Relaxed structures: P41212 Ti5Si4(101) on Fm-3m Rb2O(110)

1 cell of Ti5Si4(101) on 3 of Rb2O(110), with [010] along [001]; the film is strained by +2.6% and +0.4% in the plane and −0.7% along its normal. The learned potential PET-MAD placed the film on the substrate, for up to three pairs of terminations. DFT then relaxed up to 6 Å on each side of the interface, with the rest of the substrate held and the rest of the film rigid, and the same atoms of each slab alone.

The interface (24 O, 48 Rb, 32 Si and 40 Ti atoms), relaxed in r2SCAN+rVV10:
144
Lattice="0 6.7058 0 -14.2251 0 0 0 0 44.8" pbc="T T F"
Rb -14.221 1.752 7.246
Rb -9.479 1.752 7.246
Rb -4.737 1.752 7.246
Rb -9.487 4.96 7.247
Rb -4.745 4.96 7.247
Rb -0.004 4.96 7.247
O -11.863 3.351 7.61
O -7.121 3.351 7.61
O -2.38 3.351 7.61
O -9.489 0 9.559
O -4.747 0 9.559
O -0.006 0 9.559
Rb -11.854 1.66 9.746
Rb -7.112 1.66 9.746
Rb -2.371 1.66 9.746
Rb -11.857 5.045 9.742
Rb -7.115 5.045 9.742
Rb -2.374 5.045 9.742
Rb -9.483 1.676 12.12
Rb -4.742 1.676 12.12
Rb 0 1.676 12.12
O -11.854 3.353 12.12
O -7.113 3.353 12.12
O -2.371 3.353 12.12
Rb -9.483 5.029 12.12
Rb -4.742 5.029 12.12
Rb 0 5.029 12.12
O -9.483 0 14.491
O -4.742 0 14.491
O 0 0 14.491
Rb -11.854 1.676 14.491
Rb -7.113 1.676 14.491
Rb -2.371 1.676 14.491
Rb -11.854 5.029 14.491
Rb -7.113 5.029 14.491
Rb -2.371 5.029 14.491
Rb -9.483 1.676 16.862
Rb -4.742 1.676 16.862
Rb 0 1.676 16.862
O -11.854 3.353 16.862
O -7.113 3.353 16.862
O -2.371 3.353 16.862
Rb -9.483 5.029 16.862
Rb -4.742 5.029 16.862
Rb 0 5.029 16.862
O -9.483 0 19.233
O -4.742 0 19.233
O 0 0 19.233
Rb -11.854 1.676 19.233
Rb -7.113 1.676 19.233
Rb -2.371 1.676 19.233
Rb -11.854 5.029 19.233
Rb -7.113 5.029 19.233
Rb -2.371 5.029 19.233
Rb -9.524 1.948 21.325
Rb -4.88 1.305 21.537
O -6.864 3.23 21.482
Rb -0.08 5.003 21.482
Rb -9.4 5.221 21.625
O -2.18 3.043 21.709
O -12.038 3.577 21.712
Rb -14.069 1.619 21.76
Rb -4.48 4.456 22.409
O -9.604 0.448 23.423
Rb -7.567 2.338 23.94
Rb -2.602 1.048 24.081
Rb -11.412 2.266 24.204
Rb -11.753 5.766 24.215
Rb -0.409 3.695 24.463
O -14.086 0.867 24.678
Rb -7.919 5.996 25.079
O -5.484 0.912 25.729
Si -3.334 4.068 26.13
Si -14.104 0.715 26.369
Ti -5.401 2.565 26.698
Ti -4.563 6.341 26.862
Si -10.944 4.046 27.164
Ti -2.319 1.878 27.374
Ti -1.323 5.288 27.466
Ti -8.31 3.658 27.634
Ti -10.32 1.673 27.836
Ti -13.176 2.875 27.872
Ti -12.317 6.192 27.927
Si -6.169 4.908 28.21
Si -9.699 5.859 28.163
Ti -7.397 0.656 28.289
Si -4.588 1.424 28.682
Ti -3.716 4.029 28.761
Si -2.909 6.495 28.937
Si -1.22 3.267 29.107
Ti -0.476 0.685 29.222
Si -13.752 4.907 29.494
Si -12.194 1.376 29.628
Si -8.734 2.51 29.699
Ti -6.159 2.918 29.835
Ti -11.03 3.83 29.896
Ti -8.093 5.047 30.134
Ti -9.956 0.443 30.426
Ti -2.842 1.881 30.448
Ti -5.131 6.142 30.435
Si -7.337 0.876 30.849
Ti -13.807 2.807 31.014
Ti -1.873 5.162 30.976
Si -4.128 3.799 31.348
Ti -12.866 6.204 31.547
Si -0.967 0.821 31.798
Si -11.495 1.873 31.876
Si -10.166 5.228 31.929
Si -6.473 4.172 31.999
Ti -8.827 2.864 32.276
Si -3.349 0.421 32.427
Ti -5.59 1.783 32.819
Ti -7.866 6.149 32.764
Si -0.115 4.212 32.976
Ti -2.349 2.82 33.327
Ti -11.752 3.837 33.361
Ti -4.546 5.19 33.401
Ti -13.594 1.677 33.624
Ti -10.685 0.479 33.864
Ti -1.384 6.171 33.907
Si -9.525 4.76 34.206
Si -13.006 5.885 34.183
Si -7.923 1.5 34.295
Ti -7.004 3.994 34.481
Si -6.227 6.55 34.695
Si -4.57 3.109 34.869
Ti -3.752 0.622 35.021
Si -1.342 1.516 35.347
Si -2.824 4.758 35.381
Si -11.913 2.487 35.492
Ti -0.083 3.816 35.585
Ti -9.353 2.81 35.82
Ti -8.474 6.189 35.958
Ti -11.444 5.017 36.111
Ti -13.331 0.515 36.309
Ti -6.168 1.881 36.352
Ti -5.209 5.143 36.521
Si -10.679 0.706 36.556
Ti -3.053 2.662 36.906
Si -7.48 4.035 37.043
Ti -1.869 6.415 37.135
Si -0.692 2.08 37.542
Si -4.279 0.578 37.585
Si -13.765 5.156 37.57

The strained slab of P41212 Ti5Si4(101) alone (32 Si and 40 Ti atoms), relaxed in r2SCAN+rVV10:
72
Lattice="0 6.7058 0 -14.2251 0 0 0 0 25.6" pbc="T T F"
Si -3.103 3.92 7.053
Si -14.17 0.706 7.644
Ti -5.371 3.045 7.725
Ti -4.296 5.975 7.833
Si -10.965 4.061 8.13
Ti -2.253 1.734 8.186
Ti -1.252 5.249 8.345
Ti -8.3 3.759 8.519
Ti -10.303 1.693 8.707
Ti -13.19 2.851 8.74
Ti -12.289 6.19 8.89
Si -9.691 5.873 9.091
Ti -7.374 0.645 9.176
Si -6.161 4.964 9.231
Si -4.636 1.349 9.381
Ti -3.702 3.996 9.681
Si -2.863 6.456 9.869
Si -1.222 3.202 9.998
Ti -0.452 0.634 10.237
Si -13.719 4.85 10.419
Si -12.172 1.405 10.538
Si -8.704 2.523 10.571
Ti -6.109 2.881 10.738
Ti -11.009 3.834 10.842
Ti -8.094 5.056 11.06
Ti -9.938 0.461 11.338
Ti -2.888 1.844 11.328
Ti -5.104 6.167 11.364
Si -7.327 0.873 11.752
Ti -13.813 2.79 11.934
Ti -1.855 5.131 11.901
Si -4.117 3.784 12.268
Ti -12.87 6.203 12.454
Si -0.991 0.823 12.735
Si -11.485 1.874 12.789
Si -10.161 5.227 12.843
Si -6.468 4.171 12.913
Ti -8.822 2.863 13.19
Si -3.344 0.42 13.341
Ti -5.584 1.782 13.732
Ti -7.861 6.148 13.677
Si -0.11 4.211 13.89
Ti -2.344 2.819 14.24
Ti -11.747 3.836 14.275
Ti -4.54 5.189 14.314
Ti -13.588 1.677 14.538
Ti -10.679 0.478 14.777
Ti -1.378 6.17 14.82
Si -9.52 4.76 15.12
Si -13.001 5.884 15.097
Si -7.917 1.499 15.209
Ti -6.999 3.993 15.395
Si -6.221 6.549 15.608
Si -4.565 3.108 15.782
Ti -3.746 0.621 15.934
Si -1.337 1.516 16.26
Si -2.819 4.757 16.295
Si -11.908 2.486 16.406
Ti -0.078 3.815 16.499
Ti -9.348 2.809 16.734
Ti -8.469 6.189 16.872
Ti -11.439 5.016 17.025
Ti -13.325 0.514 17.222
Ti -6.162 1.881 17.265
Ti -5.203 5.142 17.434
Si -10.674 0.705 17.469
Ti -3.048 2.661 17.82
Si -7.475 4.035 17.956
Ti -1.864 6.414 18.049
Si -4.273 0.577 18.499
Si -0.687 2.079 18.455
Si -13.76 5.155 18.484

The interface (24 O, 48 Rb, 32 Si and 40 Ti atoms), relaxed in r2SCAN+rVV10:
144
Lattice="0 6.7058 0 -14.2251 0 0 0 0 44.8" pbc="T T F"
Rb -14.221 1.752 7.128
Rb -9.479 1.752 7.128
Rb -4.737 1.752 7.128
Rb -9.487 4.96 7.129
Rb -4.745 4.96 7.129
Rb -0.004 4.96 7.129
O -11.863 3.351 7.492
O -7.121 3.351 7.492
O -2.38 3.351 7.492
O -9.489 0 9.441
O -4.747 0 9.441
O -0.006 0 9.441
Rb -11.854 1.66 9.628
Rb -7.112 1.66 9.628
Rb -2.371 1.66 9.628
Rb -11.857 5.045 9.624
Rb -7.115 5.045 9.624
Rb -2.374 5.045 9.624
Rb -9.483 1.676 12.002
Rb -4.742 1.676 12.002
Rb 0 1.676 12.002
O -11.854 3.353 12.002
O -7.113 3.353 12.002
O -2.371 3.353 12.002
Rb -9.483 5.029 12.002
Rb -4.742 5.029 12.002
Rb 0 5.029 12.002
O -9.483 0 14.373
O -4.742 0 14.373
O 0 0 14.373
Rb -11.854 1.676 14.373
Rb -7.113 1.676 14.373
Rb -2.371 1.676 14.373
Rb -11.854 5.029 14.373
Rb -7.113 5.029 14.373
Rb -2.371 5.029 14.373
Rb -9.483 1.676 16.744
Rb -4.742 1.676 16.744
Rb 0 1.676 16.744
O -11.854 3.353 16.744
O -7.113 3.353 16.744
O -2.371 3.353 16.744
Rb -9.483 5.029 16.744
Rb -4.742 5.029 16.744
Rb 0 5.029 16.744
O -9.483 0 19.115
O -4.742 0 19.115
O 0 0 19.115
Rb -11.854 1.676 19.115
Rb -7.113 1.676 19.115
Rb -2.371 1.676 19.115
Rb -11.854 5.029 19.115
Rb -7.113 5.029 19.115
Rb -2.371 5.029 19.115
Rb -4.56 1.635 21.37
O -7.288 3.231 21.389
O -2.233 3.374 21.408
Rb -4.802 4.912 21.391
Rb -9.568 1.702 21.527
Rb -0.006 4.903 21.479
O -11.797 3.427 21.561
Rb -9.299 4.917 21.63
Rb -0.331 1.52 21.726
O -4.694 6.628 23.364
Rb -11.786 6.2 23.555
Rb -6.759 1.764 23.694
Rb -2.481 4.803 23.958
Rb -12.497 2.765 24.166
O -0.171 6.678 24.261
Rb -6.468 5.186 24.704
Rb -2.894 1.245 24.878
O -10.681 1.465 25.761
Si -14.092 6.381 25.913
Si -10.42 4.893 26.257
Ti -11.723 0.391 26.907
Si -7.303 1.701 26.875
Ti -12.873 4.22 26.92
Ti -9.802 2.526 27.073
Si -4.079 5.071 27.296
Ti -1.369 4.91 27.644
Ti -8.585 6.234 27.579
Ti -3.505 2.709 27.967
Ti -6.29 3.854 27.977
Ti -5.429 0.473 28.123
Ti -0.516 1.571 28.234
Si -2.844 0.217 28.284
Si -13.483 6.005 28.535
Si -12.045 2.377 28.576
Ti -11.062 4.993 28.835
Si -10.276 0.745 29.053
Si -8.611 4.15 29.098
Ti -7.846 1.614 29.406
Si -6.898 5.846 29.625
Si -1.825 3.551 29.7
Si -5.345 2.389 29.762
Ti -13.469 3.903 29.926
Ti -4.157 4.834 30.015
Ti -1.236 6.088 30.241
Ti -3.09 1.501 30.537
Ti -10.268 2.841 30.485
Ti -12.475 0.503 30.6
Si -0.487 1.894 30.893
Ti -7.001 3.788 31.116
Ti -9.232 6.144 31.065
Si -11.475 4.793 31.445
Ti -6.029 0.502 31.656
Si -8.375 1.822 31.903
Si -4.678 2.892 31.979
Si -3.305 6.239 32.02
Si -13.837 5.183 32.09
Ti -1.955 3.869 32.356
Si -10.709 1.436 32.518
Ti -1.003 0.456 32.845
Ti -12.95 2.796 32.908
Si -7.476 5.213 33.093
Ti -9.724 3.851 33.416
Ti -4.877 4.835 33.466
Ti -11.912 6.211 33.486
Ti -6.731 2.692 33.73
Ti -8.74 0.488 34.031
Ti -3.826 1.475 33.965
Si -6.145 0.169 34.287
Si -2.637 5.765 34.266
Si -1.068 2.514 34.369
Ti -0.145 5.011 34.564
Si -13.599 0.866 34.777
Si -11.949 4.136 34.959
Ti -11.128 1.653 35.108
Si -8.709 2.572 35.419
Si -10.199 5.777 35.483
Si -5.091 3.506 35.64
Ti -7.451 4.877 35.719
Ti -2.504 3.811 35.89
Ti -1.633 0.517 36.028
Ti -4.481 6.023 36.091
Ti -6.52 1.484 36.342
Ti -13.571 2.917 36.427
Ti -12.596 6.167 36.606
Si -3.866 1.707 36.684
Ti -10.428 3.686 36.99
Si -0.656 5.067 37.121
Ti -9.373 0.824 37.177
Si -8.076 3.031 37.648
Si -11.716 1.629 37.679

The strained slab of P41212 Ti5Si4(101) alone (32 Si and 40 Ti atoms), relaxed in r2SCAN+rVV10:
72
Lattice="0 6.7058 0 -14.2251 0 0 0 0 25.6" pbc="T T F"
Si -10.401 4.956 7.057
Si -14.07 6.408 7.113
Si -7.283 1.713 7.62
Ti -12.748 4.22 7.6
Ti -11.698 0.289 7.771
Si -4.12 5.061 8.126
Ti -9.563 2.772 8.165
Ti -8.57 6.254 8.343
Ti -1.442 4.901 8.454
Ti -3.487 2.683 8.686
Ti -6.333 3.857 8.741
Ti -5.435 0.488 8.892
Si -2.881 0.162 9.148
Ti -0.518 1.491 9.09
Si -11.981 2.419 9.278
Si -13.467 5.944 9.348
Ti -11.046 5.008 9.668
Si -10.22 0.768 9.823
Si -8.576 4.214 9.997
Ti -7.808 1.648 10.222
Si -6.854 5.856 10.426
Si -5.317 2.415 10.539
Si -1.824 3.521 10.492
Ti -13.448 3.863 10.732
Ti -4.147 4.834 10.842
Ti -1.23 6.056 11.058
Ti -3.082 1.49 11.341
Ti -10.263 2.847 11.29
Ti -12.446 0.498 11.36
Si -0.474 1.876 11.697
Ti -6.961 3.798 11.934
Ti -9.227 6.156 11.876
Si -11.467 4.795 12.256
Ti -6.011 0.515 12.45
Si -8.36 1.821 12.708
Si -4.663 2.891 12.784
Si -3.29 6.239 12.825
Si -13.822 5.182 12.895
Ti -1.94 3.868 13.161
Si -10.694 1.435 13.323
Ti -0.988 0.455 13.65
Ti -12.935 2.795 13.713
Si -7.461 5.212 13.899
Ti -9.709 3.85 14.221
Ti -4.862 4.834 14.271
Ti -11.896 6.21 14.291
Ti -6.716 2.691 14.535
Ti -8.725 0.487 14.836
Ti -3.811 1.474 14.771
Si -6.13 0.168 15.092
Si -2.622 5.764 15.071
Si -1.053 2.513 15.174
Ti -0.13 5.01 15.369
Si -13.584 0.865 15.582
Si -11.934 4.135 15.764
Ti -11.113 1.653 15.913
Si -8.694 2.571 16.225
Si -10.184 5.777 16.288
Si -5.076 3.505 16.445
Ti -7.436 4.876 16.525
Ti -2.489 3.81 16.695
Ti -1.618 0.516 16.833
Ti -4.466 6.022 16.896
Ti -6.505 1.483 17.147
Ti -13.556 2.917 17.232
Ti -12.581 6.166 17.412
Si -3.851 1.706 17.489
Ti -10.414 3.685 17.796
Si -0.641 5.066 17.926
Ti -9.358 0.823 17.982
Si -11.701 1.628 18.484
Si -8.061 3.03 18.453

The interface (24 O, 48 Rb, 32 Si and 40 Ti atoms), relaxed in r2SCAN+rVV10:
144
Lattice="0 6.7058 0 -14.2251 0 0 0 0 44.8" pbc="T T F"
Rb -14.221 1.752 7.013
Rb -9.479 1.752 7.013
Rb -4.737 1.752 7.013
Rb -9.487 4.96 7.014
Rb -4.745 4.96 7.014
Rb -0.004 4.96 7.014
O -11.863 3.351 7.378
O -7.121 3.351 7.378
O -2.38 3.351 7.378
O -9.489 0 9.326
O -4.747 0 9.326
O -0.006 0 9.326
Rb -11.854 1.66 9.514
Rb -7.112 1.66 9.514
Rb -2.371 1.66 9.514
Rb -11.857 5.045 9.509
Rb -7.115 5.045 9.509
Rb -2.374 5.045 9.509
Rb -9.483 1.676 11.888
Rb -4.742 1.676 11.888
Rb 0 1.676 11.888
O -11.854 3.353 11.888
O -7.113 3.353 11.888
O -2.371 3.353 11.888
Rb -9.483 5.029 11.888
Rb -4.742 5.029 11.888
Rb 0 5.029 11.888
O -9.483 0 14.259
O -4.742 0 14.259
O 0 0 14.259
Rb -11.854 1.676 14.259
Rb -7.113 1.676 14.259
Rb -2.371 1.676 14.259
Rb -11.854 5.029 14.259
Rb -7.113 5.029 14.259
Rb -2.371 5.029 14.259
Rb -9.483 1.676 16.63
Rb -4.742 1.676 16.63
Rb 0 1.676 16.63
O -11.854 3.353 16.63
O -7.113 3.353 16.63
O -2.371 3.353 16.63
Rb -9.483 5.029 16.63
Rb -4.742 5.029 16.63
Rb 0 5.029 16.63
O -9.483 0 19
O -4.742 0 19
O 0 0 19
Rb -11.854 1.676 19
Rb -7.113 1.676 19
Rb -2.371 1.676 19
Rb -11.854 5.029 19
Rb -7.113 5.029 19
Rb -2.371 5.029 19
Rb -9.47 4.956 21.189
Rb -9.375 1.682 21.299
Rb -4.759 1.744 21.255
O -7.121 3.372 21.35
Rb -0.028 1.629 21.445
O -2.242 3.261 21.371
Rb -4.677 5.033 21.401
O -12.002 3.338 21.474
Rb -0.214 4.959 21.666
O -9.5 6.632 23.276
O -4.657 0.13 23.367
Rb -11.614 1.719 23.705
Rb -11.644 5.122 23.65
Rb -7.352 4.935 23.767
Rb -6.979 1.474 23.916
Rb -2.599 1.917 23.873
O -0.117 0.226 24.486
Rb -3.054 5.388 24.777
Si -14.204 0.449 26.085
Si -9.434 2.64 26.369
Si -13.124 4.078 26.463
Si -6.272 6.057 26.931
Ti -11.837 1.81 26.978
Ti -10.718 4.682 27.103
Ti -8.567 0.429 27.449
Si -3.087 2.714 27.412
Ti -0.411 2.434 27.72
Ti -7.585 3.906 27.658
Ti -2.369 0.339 27.98
Ti -5.298 1.501 28.02
Ti -4.399 4.859 28.203
Ti -13.719 5.924 28.334
Si -1.847 4.512 28.416
Si -10.953 0.072 28.628
Si -12.477 3.61 28.667
Ti -10.035 2.672 28.963
Si -9.201 5.143 29.126
Si -7.551 1.864 29.286
Ti -6.78 6.012 29.516
Si -5.838 3.51 29.702
Si -4.274 0.084 29.821
Si -0.783 1.183 29.839
Ti -12.412 1.524 30.056
Ti -3.101 2.504 30.111
Ti -0.215 3.707 30.358
Ti -9.227 0.51 30.6
Ti -2.051 5.841 30.624
Ti -11.416 4.857 30.666
Si -13.664 6.232 31
Ti -5.933 1.457 31.225
Ti -8.194 3.816 31.156
Si -10.432 2.457 31.555
Ti -4.98 4.888 31.718
Si -7.328 6.183 32.005
Si -3.631 0.547 32.081
Si -2.258 3.894 32.122
Si -12.79 2.838 32.192
Ti -0.911 1.523 32.468
Si -9.66 5.795 32.622
Ti -11.906 0.445 33.007
Ti -14.176 4.821 32.956
Si -6.436 2.888 33.172
Ti -8.65 1.47 33.542
Ti -3.833 2.482 33.582
Ti -10.879 3.869 33.577
Ti -5.697 0.364 33.851
Ti -2.776 5.848 34.082
Ti -7.678 4.89 34.151
Si -5.085 4.549 34.346
Si -1.593 3.426 34.376
Si -0.017 0.169 34.489
Ti -13.322 2.661 34.669
Si -12.546 5.221 34.896
Si -10.901 1.771 35.043
Ti -10.056 6.005 35.221
Si -9.155 3.386 35.493
Si -7.602 0.252 35.686
Si -4.095 1.183 35.812
Ti -6.425 2.668 35.754
Ti -1.461 1.476 35.999
Ti -0.584 4.875 36.145
Ti -3.469 3.697 36.189
Ti -5.48 5.758 36.423
Ti -12.491 0.563 36.548
Ti -11.509 3.792 36.703
Si -2.83 6.079 36.8
Ti -9.394 1.338 37.051
Si -13.811 2.714 37.225
Ti -8.319 4.998 37.175
Si -10.579 5.964 37.812

The strained slab of P41212 Ti5Si4(101) alone (32 Si and 40 Ti atoms), relaxed in r2SCAN+rVV10:
72
Lattice="0 6.7058 0 -14.2251 0 0 0 0 25.6" pbc="T T F"
Si -9.454 2.563 7.054
Si -13.051 4.057 7.127
Si -0.025 0.52 7.16
Ti -11.881 1.745 7.549
Si -6.277 6.048 7.603
Ti -10.688 4.644 7.743
Ti -8.545 0.422 8.141
Si -3.112 2.733 8.129
Ti -7.587 3.879 8.304
Ti -0.448 2.558 8.414
Ti -2.339 0.353 8.566
Ti -5.313 1.502 8.698
Ti -4.402 4.874 8.864
Ti -13.692 5.838 9.08
Si -1.87 4.531 9.166
Si -10.947 0.055 9.277
Si -12.429 3.554 9.327
Ti -10.022 2.638 9.652
Si -9.191 5.118 9.8
Si -7.546 1.861 9.977
Ti -6.768 6.004 10.201
Si -5.824 3.51 10.38
Si -4.253 0.095 10.492
Si -0.779 1.199 10.519
Ti -12.385 1.5 10.761
Ti -3.098 2.518 10.82
Ti -0.188 3.72 11.054
Ti -9.225 0.491 11.272
Ti -11.411 4.836 11.348
Ti -2.03 5.859 11.329
Si -13.656 6.247 11.709
Ti -8.183 3.814 11.846
Ti -5.918 1.459 11.91
Si -10.416 2.447 12.247
Ti -4.967 4.892 12.401
Si -7.316 6.183 12.692
Si -3.62 0.547 12.768
Si -2.246 3.895 12.809
Si -12.779 2.839 12.879
Ti -0.899 1.523 13.155
Si -9.648 5.796 13.309
Ti -14.165 4.822 13.644
Ti -11.895 0.445 13.694
Si -6.425 2.888 13.859
Ti -8.638 1.471 14.229
Ti -3.821 2.483 14.269
Ti -10.868 3.869 14.264
Ti -5.685 0.364 14.538
Ti -7.666 4.89 14.838
Ti -2.765 5.848 14.77
Si -5.074 4.549 15.033
Si -1.582 3.427 15.063
Si -0.005 0.169 15.176
Ti -13.31 2.662 15.356
Si -12.535 5.221 15.583
Si -10.89 1.771 15.729
Ti -10.045 6.005 15.908
Si -9.143 3.387 16.18
Si -7.591 0.253 16.373
Ti -6.413 2.668 16.441
Si -4.084 1.183 16.499
Ti -1.45 1.476 16.686
Ti -0.573 4.875 16.832
Ti -3.458 3.698 16.876
Ti -5.468 5.758 17.11
Ti -12.479 0.564 17.235
Ti -11.497 3.792 17.39
Si -2.819 6.08 17.487
Ti -9.383 1.338 17.738
Si -13.799 2.715 17.912
Ti -8.308 4.999 17.862
Si -10.568 5.964 18.499
